Relaxed surfaces of CaRhAl (Pnma)

Miller indices refer to the conventional cell with roughly a = 7.0 Å, b = 4.2 Å, c = 8.1 Å. A slab's termination, or an adsorbate's site, needn't be the most stable one. Unless it was free, the lattice is the bulk crystal's, which may come from another functional.

A (101) slab (8 Al, 8 Ca and 8 Rh atoms), relaxed in r2SCAN with the first 12 atoms held:
24
Lattice="4.1784 0 0 0 10.5601 0 0 0 23.9143" pbc="T T F"
Al 1.045 1.521 9.745
Rh 3.134 7.433 9.796
Al 1.045 6.073 10.41
Ca 3.134 3.783 10.922
Rh 3.134 0.787 11.045
Ca 1.045 9.268 11.145
Ca 3.134 7.043 12.769
Rh 1.045 4.964 12.87
Ca 1.045 1.968 12.993
Al 3.134 10.238 13.504
Rh 1.045 8.878 14.119
Al 3.134 4.23 14.169
Ca 3.134 2.266 7.382
Ca 1.045 7.79 7.701
Rh 1.045 0.113 7.827
Al 3.134 5.364 8.435
Rh 1.045 4.047 8.795
Al 3.134 9.966 8.907
Al 1.045 6.345 15.007
Rh 3.134 1.705 15.119
Al 1.045 0.387 15.48
Rh 3.134 5.638 16.087
Ca 3.134 8.521 16.214
Ca 1.045 3.485 16.532

A (102) slab (16 Al, 16 Ca and 16 Rh atoms), relaxed in r2SCAN with the first 21 atoms held:
48
Lattice="4.1784 0 0 0 16.244 0 0 0 29.4285" pbc="T T F"
Ca 1.045 1.346 12.015
Al 3.134 3.867 12.396
Al 1.045 6.124 12.506
Ca 3.134 8.646 12.887
Al 3.134 15.589 13.24
Ca 3.134 12.328 13.579
Rh 3.134 5.851 13.973
Rh 3.134 1.743 14.059
Rh 1.045 10.393 14.348
Rh 1.045 14.501 14.262
Ca 1.045 3.916 14.742
Al 1.045 0.655 15.081
Ca 1.045 7.598 15.434
Al 3.134 10.12 15.815
Al 1.045 12.377 15.925
Ca 3.134 14.898 16.306
Al 3.134 5.597 16.659
Ca 3.134 2.337 16.998
Rh 3.134 12.103 17.392
Rh 3.134 7.995 17.478
Rh 1.045 4.51 17.681
Rh 1.045 14.145 7.8
Ca 1.045 11.436 8.542
Al 3.134 13.876 9.006
Al 1.045 15.991 9.232
Ca 3.134 2.471 9.411
Ca 3.134 6.136 10.027
Al 3.134 9.318 9.988
Rh 3.134 11.673 10.613
Rh 3.134 15.939 10.594
Rh 1.045 8.207 10.818
Rh 1.045 4.124 11.014
Ca 1.045 13.86 11.324
Al 1.045 10.615 11.649
Rh 1.045 0.372 17.697
Ca 1.045 10.141 18.18
Al 1.045 6.899 18.417
Ca 1.045 13.826 18.777
Al 3.134 0.043 19.189
Al 1.045 2.374 19.294
Ca 3.134 4.804 19.818
Al 3.134 11.867 20.063
Rh 3.134 2.024 20.512
Ca 3.134 8.686 20.619
Rh 1.045 10.913 20.935
Rh 3.134 14.276 20.855
Ca 1.045 0.182 21.659
Al 1.045 13.197 21.687

A (112) slab (16 Al, 16 Ca and 16 Rh atoms), relaxed in r2SCAN:
48
Lattice="8.2609 0 0 -4.0339 10.6162 0 0 0 24.3661" pbc="T T F"
Ca 4.6 7.444 7.653
Al 0.804 10.206 7.699
Ca 6.874 1.912 7.898
Rh 2.489 5.57 7.872
Rh -0.61 8.268 8.004
Al 1.96 3.205 8.306
Al 4.495 4.297 8.433
Ca -0.425 5.398 8.404
Ca -2.303 10.581 8.464
Rh 3.987 1.856 8.756
Rh 2.97 9.834 8.835
Al 1.606 7.703 8.907
Rh 0.286 3.016 10.166
Al -1.422 7.947 10.219
Rh 5.533 5.779 10.259
Ca 2.5 5.052 10.625
Ca 0.731 10.161 10.696
Al 7.876 0.63 10.762
Al 2.501 1.915 10.876
Ca 5.594 2.879 11.048
Ca 3.819 8.12 11.194
Rh 0.787 7.334 11.351
Rh -2.288 10.121 11.447
Al -0.663 5.199 11.581
Al 4.89 5.417 12.785
Rh 6.515 0.496 12.919
Rh 3.44 3.283 13.015
Ca 0.408 2.496 13.172
Ca -1.367 7.737 13.318
Al 1.726 8.701 13.49
Al -3.649 9.987 13.604
Ca 3.496 0.455 13.671
Ca 1.727 5.564 13.741
Al 5.649 2.669 14.147
Rh -1.306 4.838 14.107
Rh 3.941 7.6 14.2
Rh 1.257 0.782 15.531
Al 2.621 2.913 15.459
Rh 0.24 8.761 15.611
Ca 6.53 0.035 15.902
Al -0.268 6.319 15.933
Ca 4.652 5.219 15.962
Al 2.267 7.411 16.061
Rh 4.837 2.348 16.362
Rh 1.738 5.046 16.495
Ca -2.647 8.704 16.468
Al 3.423 0.41 16.667
Ca -0.373 3.172 16.713

A (201) slab (16 Al, 16 Ca and 16 Rh atoms), relaxed in r2SCAN with the first 18 atoms held:
48
Lattice="4.1784 0 0 0 17.1382 0 0 0 27.0003" pbc="T T F"
Al 1.045 5.896 10.979
Ca 1.045 2.789 11.449
Rh 1.045 15.302 11.769
Rh 3.134 4.799 11.991
Ca 3.134 0.174 12.311
Ca 3.134 7.689 12.793
Rh 3.134 11.508 12.841
Al 3.134 14.205 12.781
Al 1.045 10.025 13.009
Al 3.134 2.989 13.991
Rh 1.045 1.506 14.159
Ca 1.045 5.325 14.207
Al 1.045 15.947 14.219
Ca 1.045 12.84 14.689
Rh 1.045 8.215 15.01
Rh 3.134 14.85 15.231
Ca 3.134 10.224 15.552
Al 3.134 7.117 16.021
Ca 1.045 2.396 7.658
Rh 1.045 15.687 7.696
Al 3.134 16.98 7.665
Al 1.045 13.184 7.9
Ca 1.045 10.122 8.159
Rh 1.045 5.043 8.742
Rh 3.134 11.983 8.778
Ca 3.134 7.125 9.004
Rh 3.134 1.443 9.523
Al 3.134 4.038 9.527
Ca 3.134 14.766 9.644
Al 1.045 17.077 9.74
Al 3.134 10.084 10.672
Rh 1.045 8.632 10.78
Ca 1.045 12.39 11.002
Ca 3.134 0.624 15.998
Rh 3.134 4.382 16.22
Al 1.045 2.929 16.328
Al 3.134 13.075 17.26
Ca 1.045 15.386 17.356
Al 1.045 8.976 17.473
Rh 1.045 11.571 17.477
Ca 1.045 5.889 17.996
Rh 1.045 1.03 18.222
Rh 3.134 7.971 18.258
Ca 3.134 2.891 18.842
Al 3.134 16.968 19.1
Ca 3.134 10.618 19.342
Al 1.045 13.172 19.335
Rh 3.134 14.465 19.305
